Relaxed crystal structures

Al2SnO5 (Cmcm), relaxed in r2SCANh:
{"group": "Cmcm", "cell": {"a": 3.627, "b": 9.537, "c": 10.03}, "sites": [["Al", "8f", 0, 0.1361, 0.0526], ["Sn", "4c", 0, 0.8132, 0.25], ["O", "4c", 0, 0.2234, 0.25], ["O", "8f", 0, 0.0435, 0.6099], ["O", "8f", 0, 0.3102, 0.566]]}

PbAl2O5 (Cmcm), relaxed in r2SCANh:
{"group": "Cmcm", "cell": {"a": 3.606, "b": 9.685, "c": 10.512}, "sites": [["Al", "8f", 0, 0.138, 0.0478], ["Pb", "4c", 0, 0.8198, 0.25], ["O", "4c", 0, 0.2116, 0.25], ["O", "8f", 0, 0.0398, 0.6042], ["O", "8f", 0, 0.309, 0.5604]]}

PbGa2O5 (Cmcm), relaxed in r2SCANh:
{"group": "Cmcm", "cell": {"a": 3.713, "b": 10.067, "c": 10.549}, "sites": [["Ga", "8f", 0, 0.1359, 0.0533], ["Pb", "4c", 0, 0.8158, 0.25], ["O", "4c", 0, 0.2166, 0.25], ["O", "8f", 0, 0.0433, 0.6074], ["O", "8f", 0, 0.3068, 0.5658]]}

Al2GeO5 (Cmcm), relaxed in r2SCANh:
{"group": "Cmcm", "cell": {"a": 3.567, "b": 9.31, "c": 9.403}, "sites": [["Al", "8f", 0, 0.1369, 0.0616], ["Ge", "4c", 0, 0.8163, 0.25], ["O", "4c", 0, 0.2469, 0.25], ["O", "8f", 0, 0.0498, 0.6147], ["O", "8f", 0, 0.312, 0.5785]]}

In2SnO5 (Cmcm), relaxed in r2SCANh:
{"group": "Cmcm", "cell": {"a": 4.001, "b": 10.688, "c": 10.47}, "sites": [["In", "8f", 0, 0.1378, 0.0668], ["Sn", "4c", 0, 0.8179, 0.25], ["O", "4c", 0, 0.2551, 0.25], ["O", "8f", 0, 0.0504, 0.6159], ["O", "8f", 0, 0.2995, 0.5868]]}
